Relaxed structures: Pm-3m RbHgF3(100) on Fm-3m CaS(100)

4 cells of RbHgF3(100) on 5 of CaS(100), with [001] along [01-3]; the film is strained by −0.8% and −0.8% in the plane and +0.9% along its normal. The learned potential PET-MAD placed the film on the substrate, for up to three pairs of terminations. DFT then relaxed up to 6 Å on each side of the interface, with the rest of the substrate held and the rest of the film rigid, and the same atoms of each slab alone.

The interface (35 Ca, 60 F, 20 Hg, 20 Rb and 35 S atoms), relaxed in r2SCAN+rVV10:
170
Lattice="4.0193 8.0386 0 -8.0386 4.0193 0 0 0 53.76" pbc="T T F"
S -2.006 2.008 6.976
S -6.026 6.027 6.976
S -2.006 6.027 6.976
S 2.013 6.027 6.976
S -2.006 10.046 6.976
Ca -4.016 4.017 7.057
Ca 0.003 4.017 7.057
Ca -4.016 8.036 7.057
Ca 0.003 8.036 7.057
Ca -4.016 12.055 7.057
Ca -2.007 2.009 9.816
Ca -6.027 6.028 9.816
Ca -2.007 6.028 9.816
Ca 2.012 6.028 9.816
Ca -2.007 10.047 9.816
S 0 -0.001 9.85
S -4.019 4.019 9.85
S 0 4.019 9.85
S -4.019 8.038 9.85
S 0 8.038 9.85
Ca 0 0 12.673
S -2.01 2.01 12.673
Ca -4.019 4.019 12.673
Ca 0 4.019 12.673
S -6.029 6.029 12.673
S -2.01 6.029 12.673
S 2.01 6.029 12.673
Ca -4.019 8.039 12.673
Ca 0 8.039 12.673
S -2.01 10.048 12.673
S 0 0 15.515
Ca -2.01 2.01 15.515
S -4.019 4.019 15.515
S 0 4.019 15.515
Ca -6.029 6.029 15.515
Ca -2.01 6.029 15.515
Ca 2.01 6.029 15.515
S -4.019 8.039 15.515
S 0 8.039 15.515
Ca -2.01 10.048 15.515
Ca 0 0 18.357
S -2.01 2.01 18.357
Ca -4.019 4.019 18.357
Ca 0 4.019 18.357
S -6.029 6.029 18.357
S -2.01 6.029 18.357
S 2.01 6.029 18.357
Ca -4.019 8.039 18.357
Ca 0 8.039 18.357
S -2.01 10.048 18.357
Ca -2.025 6.03 21.136
Ca -1.985 1.983 21.21
S -3.987 3.992 21.17
S -0.038 4.026 21.242
Ca -6.037 6.047 21.155
Ca 1.992 6.01 21.195
S -0.006 8.031 21.204
S -3.991 8.101 21.177
Ca -2.003 10.083 21.168
S 4.007 8.017 21.259
S -5.855 6.114 23.783
S -2.025 6.051 23.932
Ca -4.024 4.139 24.043
S 1.978 6.069 24.141
Ca -0.051 7.996 24.065
Ca -4.079 8.114 24.089
S -1.96 10.081 24.088
S -2.16 1.93 24.154
Ca -0.036 3.767 24.406
Ca -7.8 4.248 24.389
F 0.272 2.092 25.863
F -4.122 4.489 26.21
F -0.443 7.9 26.202
Hg -2.454 6.367 26.269
F -4.158 8.174 26.285
F -0.665 4.642 26.36
Hg 1.626 5.492 26.418
Hg -1.371 10.409 26.411
F -3.695 11.446 26.366
Hg -1.804 1.112 26.502
F -3.489 2.117 27.632
F 1.931 7.302 27.728
Rb -6.119 5.771 28.08
F 1.343 4.642 28.384
F -2.718 6.658 28.371
F -0.787 1.437 28.549
F -5.735 2.93 28.506
Rb -1.896 3.922 28.777
Rb -4.112 9.917 28.814
Rb -0.217 7.961 28.97
Hg -1.06 0.906 30.755
F -3.07 1.911 30.755
Hg -5.08 2.915 30.755
F -0.056 2.915 30.755
F -7.089 3.92 30.755
F -4.075 4.925 30.755
Hg 0.949 4.925 30.755
F -1.06 5.93 30.755
Hg -3.07 6.935 30.755
F 1.954 6.935 30.755
F -5.08 7.94 30.755
F -2.065 8.944 30.755
F -1.06 0.906 33.04
F -5.08 2.915 33.04
Rb -2.065 3.92 33.04
F 0.949 4.925 33.04
Rb -6.085 5.93 33.04
F -3.07 6.935 33.04
Rb -0.056 7.94 33.04
Rb -4.075 9.949 33.04
Hg -1.06 0.906 35.325
F -3.07 1.911 35.325
Hg -5.08 2.915 35.325
F -0.056 2.915 35.325
F -7.089 3.92 35.325
F -4.075 4.925 35.325
Hg 0.949 4.925 35.325
F -1.06 5.93 35.325
Hg -3.07 6.935 35.325
F 1.954 6.935 35.325
F -5.08 7.94 35.325
F -2.065 8.944 35.325
F -1.06 0.906 37.61
F -5.08 2.915 37.61
Rb -2.065 3.92 37.61
F 0.949 4.925 37.61
Rb -6.085 5.93 37.61
F -3.07 6.935 37.61
Rb -0.056 7.94 37.61
Rb -4.075 9.949 37.61
Hg -1.06 0.906 39.895
F -3.07 1.911 39.895
Hg -5.08 2.915 39.895
F -0.056 2.915 39.895
F -7.089 3.92 39.895
F -4.075 4.925 39.895
Hg 0.949 4.925 39.895
F -1.06 5.93 39.895
Hg -3.07 6.935 39.895
F 1.954 6.935 39.895
F -5.08 7.94 39.895
F -2.065 8.944 39.895
Rb -2.071 3.917 42.086
Rb -6.09 5.927 42.086
Rb -0.061 7.937 42.086
Rb -4.081 9.946 42.086
F -1.059 0.911 42.17
F -5.079 2.921 42.17
F 0.95 4.931 42.17
F -3.069 6.94 42.17
F -3.084 1.904 44.34
F -0.072 2.926 44.34
F -7.103 3.914 44.34
F -4.091 4.935 44.34
F -1.074 5.923 44.34
F 1.937 6.945 44.34
F -5.093 7.933 44.34
F -2.082 8.955 44.34
Hg -1.068 0.912 44.458
Hg -5.088 2.921 44.458
Hg 0.941 4.931 44.458
Hg -3.078 6.941 44.458
Rb -2.078 3.925 46.292
Rb -6.098 5.935 46.292
Rb -0.069 7.945 46.292
Rb -4.088 9.955 46.292
F -1.081 0.916 46.694
F -5.1 2.926 46.694
F 0.929 4.935 46.694
F -3.09 6.945 46.694

The strained slab of Pm-3m RbHgF3(100) alone (60 F, 20 Hg and 20 Rb atoms), relaxed in r2SCAN+rVV10:
100
Lattice="4.0193 8.0386 0 -8.0386 4.0193 0 0 0 34.56" pbc="T T F"
F -3.569 5.007 7.033
F -5.515 7.704 6.995
F 0.505 9.711 6.992
Hg -1.067 0.944 7.061
F -0.561 2.903 7.137
Hg -5.082 2.95 7.062
Hg 0.951 4.955 7.065
Hg -3.074 6.969 7.06
F 2.455 7.02 7.068
F -6.667 4.203 7.215
F -0.636 6.205 7.223
F -2.563 8.927 7.169
F -1.15 0.921 9.403
F -4.936 2.904 9.404
F 1.095 4.9 9.406
F -3.16 6.916 9.403
Rb -2.089 3.974 9.483
Rb -6.062 6.016 9.498
Rb -0.03 8.033 9.489
Rb -4.099 9.992 9.493
Hg -1.049 0.946 11.671
F -3.059 1.95 11.671
Hg -5.069 2.955 11.671
F -0.045 2.955 11.671
F -7.078 3.96 11.671
F -4.064 4.965 11.671
Hg 0.96 4.965 11.671
F -1.049 5.97 11.671
Hg -3.059 6.975 11.671
F 1.965 6.975 11.671
F -5.069 7.979 11.671
F -2.054 8.984 11.671
F -1.049 0.946 13.957
F -5.069 2.955 13.957
Rb -2.054 3.96 13.957
F 0.96 4.965 13.957
Rb -6.073 5.97 13.957
F -3.059 6.975 13.957
Rb -0.045 7.979 13.957
Rb -4.064 9.989 13.957
Hg -1.049 0.946 16.241
F -3.059 1.95 16.241
Hg -5.069 2.955 16.241
F -0.045 2.955 16.241
F -7.078 3.96 16.241
F -4.064 4.965 16.241
Hg 0.96 4.965 16.241
F -1.049 5.97 16.241
Hg -3.059 6.975 16.241
F 1.965 6.975 16.241
F -5.069 7.979 16.241
F -2.054 8.984 16.241
F -1.049 0.946 18.526
F -5.069 2.955 18.526
Rb -2.054 3.96 18.526
F 0.96 4.965 18.526
Rb -6.073 5.97 18.526
F -3.059 6.975 18.526
Rb -0.045 7.979 18.526
Rb -4.064 9.989 18.526
Hg -1.049 0.946 20.811
F -3.059 1.95 20.811
Hg -5.069 2.955 20.811
F -0.045 2.955 20.811
F -7.078 3.96 20.811
F -4.064 4.965 20.811
Hg 0.96 4.965 20.811
F -1.049 5.97 20.811
Hg -3.059 6.975 20.811
F 1.965 6.975 20.811
F -5.069 7.979 20.811
F -2.054 8.984 20.811
Rb -2.06 3.957 23.003
Rb -6.079 5.967 23.003
Rb -0.05 7.977 23.003
Rb -4.07 9.986 23.003
F -1.048 0.951 23.086
F -5.067 2.961 23.086
F 0.962 4.97 23.086
F -3.058 6.98 23.086
F -3.073 1.944 25.257
F -0.061 2.966 25.257
F -7.092 3.954 25.257
F -4.08 4.975 25.257
F -1.063 5.963 25.257
F 1.949 6.985 25.257
F -5.082 7.973 25.257
F -2.071 8.995 25.257
Hg -1.057 0.952 25.374
Hg -5.076 2.961 25.374
Hg 0.953 4.971 25.374
Hg -3.067 6.981 25.374
Rb -2.067 3.965 27.209
Rb -6.086 5.975 27.209
Rb -0.058 7.985 27.209
Rb -4.077 9.994 27.209
F -1.069 0.956 27.611
F -5.089 2.966 27.611
F 0.94 4.975 27.611
F -3.079 6.985 27.611

The interface (35 Ca, 60 F, 20 Hg, 20 Rb and 35 S atoms), relaxed in r2SCAN+rVV10:
170
Lattice="4.0193 8.0386 0 -8.0386 4.0193 0 0 0 53.76" pbc="T T F"
S -2.006 2.008 6.887
S -6.026 6.027 6.887
S -2.006 6.027 6.887
S 2.013 6.027 6.887
S -2.006 10.046 6.887
Ca -4.016 4.017 6.969
Ca 0.003 4.017 6.969
Ca -4.016 8.036 6.969
Ca 0.003 8.036 6.969
Ca -4.016 12.055 6.969
Ca -2.007 2.009 9.727
Ca -6.027 6.028 9.727
Ca -2.007 6.028 9.727
Ca 2.012 6.028 9.727
Ca -2.007 10.047 9.727
S 0 -0.001 9.762
S -4.019 4.019 9.762
S 0 4.019 9.762
S -4.019 8.038 9.762
S 0 8.038 9.762
Ca 0 0 12.585
S -2.01 2.01 12.585
Ca -4.019 4.019 12.585
Ca 0 4.019 12.585
S -6.029 6.029 12.585
S -2.01 6.029 12.585
S 2.01 6.029 12.585
Ca -4.019 8.039 12.585
Ca 0 8.039 12.585
S -2.01 10.048 12.585
S 0 0 15.427
Ca -2.01 2.01 15.427
S -4.019 4.019 15.427
S 0 4.019 15.427
Ca -6.029 6.029 15.427
Ca -2.01 6.029 15.427
Ca 2.01 6.029 15.427
S -4.019 8.039 15.427
S 0 8.039 15.427
Ca -2.01 10.048 15.427
Ca 0 0 18.269
S -2.01 2.01 18.269
Ca -4.019 4.019 18.269
Ca 0 4.019 18.269
S -6.029 6.029 18.269
S -2.01 6.029 18.269
S 2.01 6.029 18.269
Ca -4.019 8.039 18.269
Ca 0 8.039 18.269
S -2.01 10.048 18.269
S 0 8.041 21.006
S -0.016 0.022 21.132
Ca -1.995 2.055 21.134
S -4.038 4.006 21.131
S 0.018 4.039 21.132
Ca -6.029 6.033 21.103
Ca -2.025 5.99 21.133
Ca 2.052 6.017 21.134
S -4.003 8.024 21.131
Ca -2.051 10.066 21.134
Ca 0 8.04 23.619
S -6.028 6.036 23.879
Ca -0.058 0.129 24.029
S -2.097 2.057 24.018
Ca -4.14 3.967 24.026
Ca 0.119 4.083 24.03
S -1.926 5.994 24.013
S 2.052 6.12 24.017
Ca -3.961 7.927 24.028
S -2.049 9.969 24.016
F -0.232 0.576 26.337
F -4.579 3.793 26.336
F 0.552 4.266 26.337
F -3.779 7.503 26.336
Rb 0 8.095 26.743
Rb -2.015 4.062 26.94
Rb -4.018 10.071 26.941
Rb -6.027 6.052 27.032
F -1.031 6.187 28.445
F 1.891 7.036 28.442
Hg -0.935 0.961 28.488
F -2.978 1.932 28.459
Hg -4.947 3.115 28.495
Hg 0.925 4.988 28.485
Hg -3.082 7.146 28.492
F -1.893 9.107 28.467
F -0.083 3.003 29.003
F -6.987 3.969 28.999
F -3.941 5.107 28.987
F -5.073 8.151 28.991
F -1.177 0.853 30.759
F -4.839 2.887 30.761
F 0.845 5.242 30.756
F -2.842 7.222 30.758
Rb -6.03 6.061 30.943
Rb 0 8.075 30.858
Rb -2.014 4.065 30.954
Rb -4.043 10.087 30.953
Hg -1.01 1.041 33.023
F -3.019 2.046 33.023
Hg -5.029 3.051 33.023
F -0.005 3.051 33.023
F -7.039 4.056 33.023
F -4.024 5.06 33.023
Hg 1 5.06 33.023
F -1.01 6.065 33.023
Hg -3.019 7.07 33.023
F 2.005 7.07 33.023
F -5.029 8.075 33.023
F -2.015 9.08 33.023
F -1.01 1.041 35.308
F -5.029 3.051 35.308
Rb -2.015 4.056 35.308
F 1 5.06 35.308
Rb -6.034 6.065 35.308
F -3.019 7.07 35.308
Rb -0.005 8.075 35.308
Rb -4.024 10.085 35.308
Hg -1.01 1.041 37.593
F -3.019 2.046 37.593
Hg -5.029 3.051 37.593
F -0.005 3.051 37.593
F -7.039 4.056 37.593
F -4.024 5.06 37.593
Hg 1 5.06 37.593
F -1.01 6.065 37.593
Hg -3.019 7.07 37.593
F 2.005 7.07 37.593
F -5.029 8.075 37.593
F -2.015 9.08 37.593
F -1.01 1.041 39.878
F -5.029 3.051 39.878
Rb -2.015 4.056 39.878
F 1 5.06 39.878
Rb -6.034 6.065 39.878
F -3.019 7.07 39.878
Rb -0.005 8.075 39.878
Rb -4.024 10.085 39.878
Hg -1.01 1.041 42.163
F -3.019 2.046 42.163
Hg -5.029 3.051 42.163
F -0.005 3.051 42.163
F -7.039 4.056 42.163
F -4.024 5.06 42.163
Hg 1 5.06 42.163
F -1.01 6.065 42.163
Hg -3.019 7.07 42.163
F 2.005 7.07 42.163
F -5.029 8.075 42.163
F -2.015 9.08 42.163
F -1.014 1.038 44.429
F -5.033 3.048 44.429
F 0.996 5.058 44.429
F -3.023 7.067 44.429
Rb -2.019 4.054 44.49
Rb -6.038 6.064 44.49
Rb -0.009 8.073 44.49
Rb -4.028 10.083 44.49
Hg -1.018 1.043 46.742
F -3.027 2.046 46.666
Hg -5.037 3.053 46.742
F -0.015 3.05 46.671
F -7.047 4.056 46.666
F -4.034 5.06 46.671
Hg 0.992 5.063 46.742
F -1.018 6.066 46.666
Hg -3.028 7.072 46.742
F 1.995 7.07 46.671
F -5.037 8.075 46.666
F -2.024 9.079 46.671

The strained slab of Pm-3m RbHgF3(100) alone (60 F, 20 Hg and 20 Rb atoms), relaxed in r2SCAN+rVV10:
100
Lattice="4.0193 8.0386 0 -8.0386 4.0193 0 0 0 33.6" pbc="T T F"
F -0.859 0.702 6.596
F -4.91 3.365 6.595
F 0.86 5.342 6.592
F -2.938 6.993 6.583
Rb -2.176 4.244 6.829
Rb -6.244 5.894 6.839
Rb -0.185 8 6.845
Rb -4.315 9.992 6.842
F -0.455 3.199 8.666
F -5.319 7.666 8.695
F -2.452 9.3 8.715
Hg -1.068 0.981 8.793
Hg -5.053 3.064 8.793
Hg 0.898 5.051 8.808
Hg -3.104 7.091 8.809
F 0.742 9.633 8.817
F -0.905 6.451 9.035
F -6.886 4.421 9.087
F -3.666 4.883 9.09
F 2.337 6.821 9.104
F -1.099 1.188 11.051
F -5.037 2.87 11.052
F 0.903 4.833 11.054
F -3.16 7.28 11.056
Rb -1.976 4.002 11.16
Rb -6.021 6.112 11.16
Rb -0.004 8.11 11.165
Rb -3.939 10.115 11.165
Hg -1.011 1.047 13.327
F -3.021 2.052 13.327
Hg -5.03 3.057 13.327
F -0.006 3.057 13.327
F -7.04 4.061 13.327
F -4.026 5.066 13.327
Hg 0.999 5.066 13.327
F -1.011 6.071 13.327
Hg -3.021 7.076 13.327
F 2.003 7.076 13.327
F -5.03 8.081 13.327
F -2.016 9.086 13.327
F -1.011 1.047 15.612
F -5.03 3.057 15.612
Rb -2.016 4.061 15.612
F 0.999 5.066 15.612
Rb -6.035 6.071 15.612
F -3.021 7.076 15.612
Rb -0.006 8.081 15.612
Rb -4.026 10.09 15.612
Hg -1.011 1.047 17.897
F -3.021 2.052 17.897
Hg -5.03 3.057 17.897
F -0.006 3.057 17.897
F -7.04 4.061 17.897
F -4.026 5.066 17.897
Hg 0.999 5.066 17.897
F -1.011 6.071 17.897
Hg -3.021 7.076 17.897
F 2.003 7.076 17.897
F -5.03 8.081 17.897
F -2.016 9.086 17.897
F -1.011 1.047 20.182
F -5.03 3.057 20.182
Rb -2.016 4.061 20.182
F 0.999 5.066 20.182
Rb -6.035 6.071 20.182
F -3.021 7.076 20.182
Rb -0.006 8.081 20.182
Rb -4.026 10.09 20.182
Hg -1.011 1.047 22.467
F -3.021 2.052 22.467
Hg -5.03 3.057 22.467
F -0.006 3.057 22.467
F -7.04 4.061 22.467
F -4.026 5.066 22.467
Hg 0.999 5.066 22.467
F -1.011 6.071 22.467
Hg -3.021 7.076 22.467
F 2.003 7.076 22.467
F -5.03 8.081 22.467
F -2.016 9.086 22.467
F -1.015 1.044 24.734
F -5.034 3.054 24.734
F 0.995 5.064 24.734
F -3.025 7.073 24.734
Rb -2.02 4.06 24.795
Rb -6.039 6.07 24.795
Rb -0.01 8.079 24.795
Rb -4.03 10.089 24.795
Hg -1.019 1.049 27.047
F -3.029 2.052 26.971
Hg -5.039 3.059 27.047
F -0.016 3.056 26.976
F -7.048 4.062 26.971
F -4.035 5.066 26.976
Hg 0.99 5.068 27.047
F -1.019 6.071 26.971
Hg -3.029 7.078 27.047
F 1.994 7.076 26.976
F -5.038 8.081 26.971
F -2.025 9.085 26.976
